Relaxed structures from a DFT study of Co at the Σ5 (001) twist grain boundary in fcc Rh

They can include metastable forms and reference structures, such as a clean host or a free molecule. Learned potentials proposed many of the starting structures, and made any amorphous part.

A periodic cell (CoRh149, net moment 4 μB), relaxed in r2SCAN with the first 20 atoms held:
150
Lattice="6.0093 6.0093 0 -6.0093 6.0093 0 -1.7949 2.9904 29.013" pbc="T T T"
Rh 1.199 3.612 0.053
Rh 1.199 9.621 0.053
Rh -1.803 6.61 1.849
Rh 4.206 6.611 1.849
Rh 0.623 1.818 2.097
Rh -0.586 4.186 2.097
Rh -4.228 5.393 2.096
Rh 1.781 5.392 2.096
Rh 0.623 7.827 2.097
Rh -3.02 9.035 2.098
Rh 2.989 9.035 2.098
Rh -0.586 10.195 2.097
Rh -1.814 4.178 28.816
Rh -4.18 5.386 28.814
Rh -3.021 7.82 28.818
Rh 2.988 7.82 28.818
Rh -5.389 9.029 28.817
Rh 0.62 9.029 28.817
Rh -1.814 10.187 28.816
Rh -4.18 11.394 28.814
Rh -1.205 2.392 3.916
Rh -2.399 4.822 3.917
Rh 3.608 4.822 3.918
Rh -0.012 6.012 3.918
Rh -3.596 7.206 3.919
Rh 2.414 7.208 3.917
Rh -1.206 8.4 3.914
Rh -0.014 12.021 3.918
Rh 1.203 3.605 3.956
Rh 1.203 9.616 3.956
Rh 0.598 1.792 5.833
Rh -0.605 4.208 5.833
Rh -4.204 5.416 5.833
Rh 1.805 5.417 5.834
Rh -1.801 6.61 5.833
Rh 4.203 6.612 5.834
Rh 0.599 7.806 5.833
Rh -2.997 9.011 5.832
Rh 3.013 9.016 5.833
Rh -0.61 10.218 5.832
Rh -1.196 2.404 7.728
Rh 1.197 3.607 7.736
Rh -2.411 4.805 7.732
Rh 0 6.012 7.734
Rh -3.598 7.218 7.734
Rh 2.408 7.217 7.734
Rh -1.196 8.414 7.734
Rh 1.194 9.616 7.737
Rh -2.41 10.811 7.733
Rh 0.001 12.017 7.733
Rh -0.596 4.217 9.63
Rh -4.207 5.411 9.632
Rh 1.802 5.411 9.633
Rh -1.802 6.615 9.645
Rh 4.199 6.603 9.625
Rh -5.4 7.807 9.63
Rh 0.597 7.816 9.65
Rh -3.001 9.013 9.65
Rh 2.995 9.022 9.631
Rh -0.605 10.213 9.65
Rh -1.204 2.404 11.502
Rh 1.212 3.611 11.543
Rh -2.405 4.82 11.541
Rh 0.008 6.019 11.54
Rh -3.6 7.203 11.54
Rh 2.393 7.207 11.541
Co -1.203 8.414 11.471
Rh 1.196 9.625 11.543
Rh -2.41 10.814 11.54
Rh 0.002 12.012 11.541
Rh -1.782 6.656 13.333
Rh 0.556 7.837 13.333
Rh -2.959 8.993 13.33
Rh -0.623 10.174 13.333
Rh -0.621 4.196 13.359
Rh 4.224 6.625 13.36
Rh -5.421 7.835 13.36
Rh 3.018 8.995 13.357
Rh -4.205 5.409 13.594
Rh 1.803 5.408 13.594
Rh -1.198 2.396 15.408
Rh -1.198 8.405 15.398
Rh -2.412 5.975 15.631
Rh -4.782 7.184 15.644
Rh 1.233 7.188 15.627
Rh -3.628 9.621 15.629
Rh 2.386 9.624 15.647
Rh 0.018 10.833 15.634
Rh -2.415 11.989 15.648
Rh 0.021 4.82 15.65
Rh -1.796 4.186 17.463
Rh -4.202 5.4 17.497
Rh 1.807 5.4 17.497
Rh -0.598 6.617 17.458
Rh -2.985 7.806 17.459
Rh 3.02 7.808 17.464
Rh -5.414 9.001 17.464
Rh 0.592 9.002 17.46
Rh -1.797 10.192 17.458
Rh -0.599 12.623 17.463
Rh -1.196 2.395 19.38
Rh -0.004 4.799 19.376
Rh -2.391 6.004 19.375
Rh -4.804 7.209 19.378
Rh 1.204 7.21 19.377
Rh -1.196 8.404 19.376
Rh -3.599 9.598 19.375
Rh 2.41 9.599 19.376
Rh -0.005 10.806 19.375
Rh -2.392 12.012 19.376
Rh -1.804 4.199 21.276
Rh -4.202 5.401 21.279
Rh 1.807 5.401 21.279
Rh -0.591 6.603 21.281
Rh -3 7.798 21.276
Rh 3.009 7.798 21.276
Rh -5.405 9.012 21.276
Rh 0.604 9.011 21.276
Rh -1.804 10.208 21.276
Rh -0.59 12.612 21.28
Rh 0.01 4.8 23.181
Rh -2.398 5.996 23.181
Rh -4.804 7.21 23.181
Rh 1.206 7.21 23.181
Rh -7.213 8.405 23.177
Rh -1.203 8.405 23.177
Rh -3.601 9.606 23.178
Rh 2.408 9.606 23.178
Rh 0.01 10.809 23.181
Rh -2.398 12.005 23.181
Rh -1.79 4.2 25.081
Rh -4.204 5.409 25.081
Rh -0.598 6.603 25.079
Rh -2.998 7.798 25.079
Rh 3.011 7.798 25.079
Rh -5.412 9.004 25.081
Rh 0.598 9.004 25.081
Rh -1.789 10.21 25.081
Rh -4.205 11.418 25.081
Rh -0.598 12.612 25.079
Rh 0.001 4.814 26.997
Rh -2.387 6.006 26.995
Rh -4.816 7.2 26.996
Rh 1.193 7.2 26.996
Rh -7.204 8.392 26.997
Rh -1.194 8.393 26.997
Rh -3.601 9.607 26.958
Rh 2.408 9.607 26.958
Rh 0.001 10.823 26.997
Rh -2.387 12.015 26.995

A periodic cell (CoRh149, net moment 3.9 μB), relaxed in r2SCAN with the first 20 atoms held:
150
Lattice="6.0093 6.0093 0 -6.0093 6.0093 0 -1.7949 2.9904 29.013" pbc="T T T"
Rh 1.199 3.612 0.053
Rh 1.199 9.621 0.053
Rh -1.803 6.61 1.849
Rh 4.206 6.611 1.849
Rh 0.623 1.818 2.097
Rh -0.586 4.186 2.097
Rh -4.228 5.393 2.096
Rh 1.781 5.392 2.096
Rh 0.623 7.827 2.097
Rh -3.02 9.035 2.098
Rh 2.989 9.035 2.098
Rh -0.586 10.195 2.097
Rh -1.814 4.178 28.816
Rh -4.18 5.386 28.814
Rh -3.021 7.82 28.818
Rh 2.988 7.82 28.818
Rh -5.389 9.029 28.817
Rh 0.62 9.029 28.817
Rh -1.814 10.187 28.816
Rh -4.18 11.394 28.814
Rh -1.206 2.391 3.916
Rh -2.4 4.821 3.918
Rh 3.609 4.822 3.918
Rh -0.013 6.012 3.918
Rh -3.595 7.206 3.918
Rh 2.414 7.207 3.918
Rh -1.206 8.401 3.916
Rh -0.012 12.021 3.918
Rh 1.203 3.606 3.956
Rh 1.203 9.616 3.956
Rh 0.6 1.795 5.832
Rh -0.608 4.209 5.831
Rh -4.204 5.416 5.836
Rh 1.805 5.416 5.836
Rh -1.803 6.609 5.832
Rh 4.207 6.61 5.832
Rh 0.599 7.805 5.832
Rh -2.997 9.012 5.831
Rh 3.012 9.012 5.831
Rh -0.609 10.218 5.831
Rh -1.196 2.404 7.731
Rh 1.196 3.607 7.737
Rh -2.41 4.802 7.734
Rh 0 6.01 7.734
Rh -3.599 7.218 7.735
Rh 2.41 7.217 7.735
Rh -1.196 8.413 7.731
Rh 1.195 9.616 7.738
Rh -2.411 10.812 7.733
Rh 0 12.019 7.734
Rh -0.6 4.216 9.638
Rh -4.207 5.41 9.635
Rh 1.802 5.41 9.639
Rh -1.805 6.605 9.632
Rh 4.203 6.603 9.633
Rh -5.402 7.812 9.637
Rh 0.609 7.811 9.638
Rh -3.013 9.018 9.638
Rh 2.998 9.017 9.637
Rh -0.601 10.224 9.637
Rh -1.204 2.404 11.515
Rh -2.412 4.813 11.547
Rh -3.609 7.2 11.547
Rh -1.203 8.414 11.514
Rh 1.205 9.627 11.55
Rh 0.01 12.018 11.548
Rh 1.204 3.621 11.555
Rh 0.014 6.01 11.553
Rh 2.401 7.196 11.552
Rh -2.416 10.821 11.552
Rh -0.626 4.194 13.383
Rh -1.784 6.629 13.366
Rh 4.229 6.626 13.382
Rh -5.426 7.835 13.365
Rh 0.587 7.84 13.382
Rh -2.99 8.99 13.38
Rh 3.022 8.995 13.363
Rh -0.622 10.2 13.365
Rh -4.206 5.408 13.603
Rh 1.803 5.408 13.612
Rh -1.198 2.396 15.416
Rh -1.198 8.405 15.417
Rh 0.049 4.822 15.682
Rh -2.411 5.98 15.654
Rh -4.783 7.189 15.651
Rh 1.23 7.159 15.678
Rh 2.387 9.62 15.654
Rh -3.626 9.65 15.68
Rh 0.017 10.828 15.656
Rh -2.443 11.986 15.681
Rh -1.789 4.193 17.471
Rh -4.202 5.4 17.509
Co 1.808 5.4 17.541
Rh -0.59 6.61 17.47
Rh -2.997 7.814 17.47
Rh 3.019 7.798 17.471
Rh -5.413 9.011 17.471
Rh 0.603 8.995 17.471
Rh -1.805 10.198 17.47
Rh -0.606 12.615 17.47
Rh -1.196 2.395 19.384
Rh 0.006 4.802 19.364
Rh -2.39 6.008 19.383
Rh -4.809 7.211 19.385
Rh 1.209 7.199 19.365
Rh -1.196 8.404 19.382
Rh -3.604 9.61 19.363
Rh 2.414 9.597 19.383
Rh -0.006 10.803 19.383
Rh -2.403 12.008 19.364
Rh -1.802 4.198 21.277
Rh -4.202 5.401 21.282
Rh 1.807 5.401 21.275
Rh -0.589 6.603 21.281
Rh -2.999 7.8 21.277
Rh 3.009 7.796 21.277
Rh -5.405 9.013 21.277
Rh 0.603 9.009 21.277
Rh -1.806 10.208 21.276
Rh -0.592 12.612 21.282
Rh 0.01 4.801 23.18
Rh -2.4 6 23.179
Rh -4.808 7.208 23.179
Rh 1.207 7.209 23.18
Rh -7.213 8.405 23.179
Rh -1.204 8.405 23.18
Rh -3.603 9.606 23.177
Rh 2.412 9.608 23.176
Rh 0.012 10.805 23.179
Rh -2.398 12.004 23.18
Rh -1.789 4.202 25.082
Rh -4.205 5.409 25.08
Rh -0.598 6.604 25.078
Rh -3 7.798 25.08
Rh 3.012 7.798 25.079
Rh -5.413 9.004 25.081
Rh 0.599 9.004 25.081
Rh -1.79 10.208 25.081
Rh -4.204 11.418 25.082
Rh -0.598 12.611 25.079
Rh 0 4.815 26.997
Rh -2.388 6.006 26.995
Rh -4.816 7.199 26.996
Rh 1.194 7.2 26.996
Rh -7.203 8.392 26.999
Rh -1.194 8.392 26.999
Rh -3.602 9.607 26.958
Rh 2.408 9.608 26.958
Rh 0.002 10.822 26.997
Rh -2.387 12.014 26.995

A periodic cell (CoRh149, net moment 4 μB), relaxed in r2SCAN with the first 20 atoms held:
150
Lattice="6.0093 6.0093 0 -6.0093 6.0093 0 -1.7949 2.9904 29.013" pbc="T T T"
Rh 1.199 3.612 0.053
Rh 1.199 9.621 0.053
Rh -1.803 6.61 1.849
Rh 4.206 6.611 1.849
Rh 0.623 1.818 2.097
Rh -0.586 4.186 2.097
Rh -4.228 5.393 2.096
Rh 1.781 5.392 2.096
Rh 0.623 7.827 2.097
Rh -3.02 9.035 2.098
Rh 2.989 9.035 2.098
Rh -0.586 10.195 2.097
Rh -1.814 4.178 28.816
Rh -4.18 5.386 28.814
Rh -3.021 7.82 28.818
Rh 2.988 7.82 28.818
Rh -5.389 9.029 28.817
Rh 0.62 9.029 28.817
Rh -1.814 10.187 28.816
Rh -4.18 11.394 28.814
Rh -1.21 2.393 3.916
Rh -2.404 4.823 3.917
Rh 3.607 4.822 3.918
Rh -0.016 6.013 3.917
Rh -3.598 7.209 3.918
Rh 2.41 7.206 3.919
Rh -1.208 8.401 3.915
Rh -0.015 12.024 3.918
Rh 1.2 3.608 3.954
Rh 1.2 9.617 3.954
Rh 0.594 1.8 5.832
Rh -0.617 4.211 5.831
Rh -4.211 5.421 5.834
Rh 1.799 5.417 5.837
Rh -1.809 6.612 5.831
Rh 4.2 6.612 5.832
Rh 0.594 7.806 5.829
Rh -3.001 9.014 5.831
Rh 3.005 9.015 5.83
Rh -0.614 10.221 5.83
Rh -1.206 2.408 7.732
Rh 1.187 3.609 7.735
Rh -2.423 4.808 7.734
Rh -0.011 6.008 7.734
Rh -3.607 7.225 7.735
Rh 2.399 7.22 7.735
Rh -1.201 8.416 7.732
Rh 1.187 9.62 7.733
Rh -2.42 10.815 7.734
Rh -0.008 12.023 7.734
Rh -0.608 4.222 9.635
Rh -4.21 5.407 9.628
Rh 1.791 5.417 9.636
Rh -1.816 6.607 9.63
Rh 4.191 6.608 9.628
Rh -5.415 7.812 9.638
Rh 0.584 7.824 9.624
Rh -3.027 9.02 9.637
Rh 2.984 9.018 9.639
Rh -0.613 10.234 9.637
Rh -1.223 2.389 11.511
Rh 1.19 3.624 11.548
Rh -2.43 4.81 11.547
Rh 0.004 6.014 11.545
Rh -3.628 7.2 11.544
Rh -1.215 8.429 11.508
Rh 2.393 7.199 11.555
Rh 1.186 9.638 11.557
Rh -2.424 10.854 11.558
Rh -0.013 12.028 11.552
Co 4.218 6.657 13.349
Rh -0.637 4.194 13.365
Rh -1.797 6.635 13.354
Rh -5.447 7.83 13.365
Rh 0.568 7.848 13.363
Rh -3.008 9 13.352
Rh 3.019 8.974 13.364
Rh -0.664 10.233 13.383
Rh -4.219 5.408 13.596
Rh 1.813 5.439 13.587
Rh -1.192 2.372 15.386
Rh -1.187 8.401 15.412
Rh 0.04 4.816 15.65
Rh -2.398 5.969 15.648
Rh -4.767 7.179 15.644
Rh 1.251 7.185 15.639
Rh -2.382 11.972 15.587
Rh -3.612 9.615 15.65
Rh 2.407 9.618 15.659
Rh 0.048 10.821 15.66
Rh -1.777 4.178 17.467
Rh -4.185 5.394 17.509
Rh 1.829 5.396 17.494
Rh -0.58 6.611 17.462
Rh -2.973 7.801 17.466
Rh 3.046 7.793 17.453
Rh -5.402 8.996 17.464
Rh 0.612 8.993 17.471
Rh -1.78 10.188 17.463
Rh -0.588 12.617 17.458
Rh -1.182 2.387 19.378
Rh 0.013 4.793 19.377
Rh -2.375 6 19.379
Rh -4.791 7.205 19.382
Rh 1.22 7.202 19.38
Rh -1.182 8.4 19.38
Rh -3.585 9.595 19.377
Rh 2.426 9.591 19.378
Rh 0.008 10.802 19.38
Rh -2.378 12.008 19.377
Rh -1.79 4.195 21.276
Rh -4.19 5.395 21.279
Rh 1.82 5.397 21.282
Rh -0.578 6.6 21.282
Rh -2.989 7.793 21.277
Rh 3.021 7.794 21.278
Rh -5.393 9.007 21.278
Rh 0.616 9.007 21.278
Rh -1.793 10.204 21.278
Rh -0.579 12.607 21.282
Rh 0.019 4.796 23.183
Rh -2.389 5.993 23.182
Rh -4.795 7.206 23.182
Rh 1.214 7.207 23.182
Rh -7.204 8.402 23.178
Rh -1.196 8.402 23.178
Rh -3.593 9.603 23.18
Rh 2.417 9.603 23.179
Rh 0.019 10.805 23.182
Rh -2.39 12.002 23.183
Rh -1.784 4.198 25.082
Rh -4.198 5.406 25.082
Rh -0.592 6.601 25.08
Rh -2.992 7.795 25.08
Rh 3.017 7.796 25.08
Rh -5.406 9.001 25.082
Rh 0.604 9.002 25.082
Rh -1.784 10.207 25.082
Rh -4.198 11.416 25.082
Rh -0.592 12.61 25.079
Rh 0.004 4.812 26.997
Rh -2.384 6.005 26.996
Rh -4.813 7.199 26.996
Rh 1.196 7.199 26.996
Rh -7.2 8.391 26.998
Rh -1.191 8.391 26.998
Rh -3.598 9.606 26.958
Rh 2.411 9.606 26.959
Rh 0.004 10.822 26.997
Rh -2.384 12.015 26.996

A periodic cell (CoRh149, net moment 3.9 μB), relaxed in r2SCAN with the first 20 atoms held:
150
Lattice="6.0093 6.0093 0 -6.0093 6.0093 0 -1.7949 2.9904 29.013" pbc="T T T"
Rh 1.199 3.612 0.053
Rh 1.199 9.621 0.053
Rh -1.803 6.61 1.849
Rh 4.206 6.611 1.849
Rh 0.623 1.818 2.097
Rh -0.586 4.186 2.097
Rh -4.228 5.393 2.096
Rh 1.781 5.392 2.096
Rh 0.623 7.827 2.097
Rh -3.02 9.035 2.098
Rh 2.989 9.035 2.098
Rh -0.586 10.195 2.097
Rh -1.814 4.178 28.816
Rh -4.18 5.386 28.814
Rh -3.021 7.82 28.818
Rh 2.988 7.82 28.818
Rh -5.389 9.029 28.817
Rh 0.62 9.029 28.817
Rh -1.814 10.187 28.816
Rh -4.18 11.394 28.814
Rh -1.209 2.39 3.915
Rh -2.403 4.82 3.918
Rh 3.605 4.821 3.918
Rh -0.016 6.011 3.917
Rh -3.599 7.205 3.918
Rh 2.411 7.206 3.918
Rh -1.209 8.4 3.915
Rh -0.016 12.021 3.917
Rh 1.2 3.605 3.956
Rh 1.2 9.615 3.955
Rh 0.593 1.793 5.831
Rh -0.615 4.206 5.831
Rh -4.21 5.414 5.835
Rh 1.798 5.415 5.836
Rh -1.809 6.608 5.831
Rh 4.2 6.608 5.831
Rh 0.593 7.803 5.83
Rh -3.004 9.01 5.83
Rh 3.005 9.01 5.831
Rh -0.615 10.217 5.83
Rh -1.206 2.4 7.731
Rh 1.187 3.604 7.736
Rh -2.419 4.8 7.733
Rh -0.01 6.008 7.733
Rh -3.608 7.215 7.733
Rh 2.398 7.215 7.735
Rh -1.206 8.411 7.728
Rh 1.185 9.615 7.737
Rh -2.42 10.81 7.732
Rh -0.01 12.016 7.732
Rh -0.612 4.212 9.633
Rh -4.22 5.408 9.635
Rh 1.789 5.405 9.637
Rh -1.817 6.602 9.631
Rh 4.191 6.598 9.63
Rh -5.411 7.808 9.634
Rh 0.593 7.808 9.637
Rh -3.024 9.015 9.637
Rh 2.982 9.015 9.635
Rh -0.614 10.219 9.636
Rh -1.218 2.401 11.503
Rh -2.426 4.809 11.546
Rh -0.001 6.005 11.549
Rh -3.623 7.195 11.548
Rh 2.383 7.194 11.544
Rh -1.224 8.411 11.518
Rh -0.005 12.012 11.542
Rh 1.196 3.614 11.555
Rh 1.188 9.626 11.552
Rh -2.436 10.809 11.558
Rh -0.635 4.187 13.366
Rh -1.795 6.622 13.362
Rh 4.206 6.626 13.354
Rh -5.451 7.829 13.356
Rh 0.566 7.834 13.367
Rh -3.019 8.981 13.425
Rh 3.007 8.986 13.363
Rh -0.644 10.204 13.371
Rh -4.215 5.406 13.598
Rh 1.799 5.388 13.624
Rh -1.182 2.395 15.415
Rh -1.206 8.436 15.424
Rh 0.048 4.814 15.649
Rh -4.735 7.218 15.628
Rh 1.247 7.187 15.645
Rh -2.409 11.965 15.646
Rh -2.392 5.984 15.658
Co -3.613 9.65 15.666
Rh 2.403 9.629 15.659
Rh 0.042 10.842 15.653
Rh -1.774 4.186 17.467
Rh -4.186 5.414 17.504
Rh 1.831 5.384 17.501
Rh -0.581 6.619 17.464
Rh -2.973 7.839 17.453
Rh 3.041 7.804 17.465
Rh -5.388 9.012 17.46
Rh 0.605 9.006 17.467
Rh -1.784 10.193 17.456
Rh -0.577 12.633 17.457
Rh -1.19 2.392 19.387
Rh 0.013 4.799 19.376
Rh -2.373 6.006 19.377
Rh -4.788 7.219 19.378
Rh 1.216 7.216 19.38
Rh -1.181 8.411 19.379
Rh -3.583 9.602 19.38
Rh 2.425 9.602 19.378
Rh 0.023 10.819 19.389
Rh -2.375 12.014 19.374
Rh -1.793 4.206 21.276
Rh -4.193 5.404 21.279
Rh 1.821 5.405 21.278
Rh -0.579 6.605 21.283
Rh -2.988 7.801 21.277
Rh 3.025 7.803 21.276
Rh -5.393 9.015 21.276
Rh 0.619 9.01 21.276
Rh -1.789 10.211 21.276
Rh -0.578 12.616 21.286
Rh 0.019 4.804 23.181
Rh -2.392 5.998 23.181
Rh -4.795 7.212 23.183
Rh 1.217 7.212 23.181
Rh -7.203 8.41 23.178
Rh -1.194 8.406 23.177
Rh -3.592 9.61 23.178
Rh 2.417 9.609 23.18
Rh 0.019 10.81 23.183
Rh -2.388 12.009 23.183
Rh -1.784 4.203 25.082
Rh -4.198 5.41 25.083
Rh -0.591 6.605 25.082
Rh -2.993 7.799 25.079
Rh 3.018 7.8 25.081
Rh -5.406 9.007 25.081
Rh 0.604 9.005 25.082
Rh -1.783 10.21 25.081
Rh -4.197 11.42 25.081
Rh -0.591 12.614 25.081
Rh 0.004 4.814 26.997
Rh -2.384 6.007 26.995
Rh -4.813 7.201 26.997
Rh 1.197 7.201 26.996
Rh -7.2 8.394 26.997
Rh -1.191 8.393 26.998
Rh -3.598 9.608 26.958
Rh 2.411 9.608 26.959
Rh 0.004 10.823 26.997
Rh -2.384 12.016 26.996

A periodic cell (CoRh149, net moment 4 μB), relaxed in r2SCAN with the first 20 atoms held:
150
Lattice="6.0093 6.0093 0 -6.0093 6.0093 0 -1.7949 2.9904 29.013" pbc="T T T"
Rh 1.199 3.612 0.053
Rh 1.199 9.621 0.053
Rh -1.803 6.61 1.849
Rh 4.206 6.611 1.849
Rh 0.623 1.818 2.097
Rh -0.586 4.186 2.097
Rh -4.228 5.393 2.096
Rh 1.781 5.392 2.096
Rh 0.623 7.827 2.097
Rh -3.02 9.035 2.098
Rh 2.989 9.035 2.098
Rh -0.586 10.195 2.097
Rh -1.814 4.178 28.816
Rh -4.18 5.386 28.814
Rh -3.021 7.82 28.818
Rh 2.988 7.82 28.818
Rh -5.389 9.029 28.817
Rh 0.62 9.029 28.817
Rh -1.814 10.187 28.816
Rh -4.18 11.394 28.814
Rh -1.206 2.394 3.915
Rh -2.399 4.824 3.917
Rh 3.608 4.825 3.918
Rh -0.012 6.016 3.915
Rh -3.593 7.21 3.918
Rh 2.414 7.21 3.917
Rh -1.205 8.406 3.917
Rh -0.012 12.025 3.916
Rh 1.203 3.609 3.957
Rh 1.204 9.619 3.955
Rh 0.601 1.802 5.83
Rh -0.608 4.213 5.832
Rh -4.2 5.424 5.835
Rh 1.805 5.423 5.836
Rh -1.799 6.616 5.832
Rh 4.206 6.616 5.831
Rh 0.601 7.813 5.832
Rh -2.996 9.019 5.831
Rh 3.013 9.019 5.829
Rh -0.606 10.226 5.831
Rh -1.195 2.411 7.731
Rh 1.197 3.616 7.738
Rh -2.404 4.811 7.734
Rh 0.001 6.02 7.733
Rh -3.597 7.227 7.734
Rh 2.407 7.229 7.734
Rh -1.193 8.425 7.732
Rh 1.199 9.629 7.738
Rh -2.409 10.824 7.734
Rh 0.002 12.029 7.73
Rh -0.6 4.231 9.636
Rh -4.212 5.415 9.629
Rh 1.807 5.423 9.636
Rh -1.806 6.618 9.632
Rh 4.215 6.629 9.619
Rh -5.393 7.825 9.637
Rh 0.614 7.82 9.635
Rh -3.01 9.031 9.634
Rh 2.998 9.03 9.636
Rh -0.601 10.239 9.639
Rh -1.19 2.418 11.508
Rh -2.414 4.833 11.544
Rh 0.014 6.025 11.546
Rh 2.403 7.207 11.545
Rh -1.22 8.435 11.511
Rh 1.234 3.631 11.56
Rh -3.601 7.224 11.553
Rh 1.199 9.646 11.551
Rh -2.416 10.831 11.554
Rh 0.019 12.038 11.556
Co -2.966 9.006 13.342
Rh -0.618 4.214 13.355
Rh 4.236 6.647 13.362
Rh -1.792 6.654 13.365
Rh -5.396 7.88 13.384
Rh 0.583 7.853 13.367
Rh 3.026 9.008 13.352
Rh -0.649 10.204 13.369
Rh -4.209 5.423 13.596
Rh 1.834 5.397 13.587
Rh -1.201 2.384 15.414
Rh -1.216 8.396 15.388
Rh -2.419 5.963 15.648
Rh 1.227 7.164 15.643
Rh -3.637 9.588 15.582
Rh 2.378 9.606 15.649
Rh -2.412 11.963 15.642
Rh 0.014 4.806 15.653
Rh -4.787 7.156 15.655
Rh 0.02 10.806 15.662
Rh -1.8 4.169 17.466
Rh -4.205 5.382 17.509
Rh 1.805 5.375 17.493
Rh -0.602 6.599 17.462
Rh -2.993 7.795 17.458
Rh 3.019 7.786 17.462
Rh -5.419 8.985 17.464
Rh 0.59 8.981 17.468
Rh -1.809 10.167 17.451
Rh -0.605 12.604 17.469
Rh -1.199 2.379 19.38
Rh -0.006 4.783 19.377
Rh -2.394 5.989 19.38
Rh -4.808 7.196 19.381
Rh 1.202 7.191 19.378
Rh -1.202 8.388 19.378
Rh -3.602 9.584 19.377
Rh 2.408 9.58 19.379
Rh -0.01 10.79 19.378
Rh -2.397 11.996 19.377
Rh -1.807 4.187 21.277
Rh -4.207 5.388 21.279
Rh 1.805 5.387 21.282
Rh -0.593 6.589 21.282
Rh -3.003 7.786 21.278
Rh 3.008 7.784 21.277
Rh -5.408 8.999 21.278
Rh 0.602 8.996 21.276
Rh -1.806 10.195 21.278
Rh -0.593 12.599 21.282
Rh 0.007 4.79 23.183
Rh -2.401 5.986 23.182
Rh -4.806 7.2 23.182
Rh 1.204 7.199 23.183
Rh -7.215 8.396 23.178
Rh -1.205 8.395 23.178
Rh -3.604 9.597 23.18
Rh 2.406 9.596 23.178
Rh 0.008 10.798 23.182
Rh -2.4 11.996 23.182
Rh -1.791 4.194 25.081
Rh -4.206 5.402 25.081
Rh -0.6 6.596 25.08
Rh -3 7.791 25.08
Rh 3.01 7.791 25.08
Rh -5.414 8.997 25.082
Rh 0.596 8.997 25.082
Rh -1.791 10.203 25.082
Rh -4.206 11.412 25.082
Rh -0.599 12.606 25.08
Rh 0 4.81 26.997
Rh -2.388 6.003 26.995
Rh -4.817 7.196 26.997
Rh 1.193 7.197 26.996
Rh -7.204 8.389 26.998
Rh -1.195 8.389 26.998
Rh -3.602 9.604 26.958
Rh 2.407 9.604 26.958
Rh 0 10.819 26.997
Rh -2.388 12.012 26.995
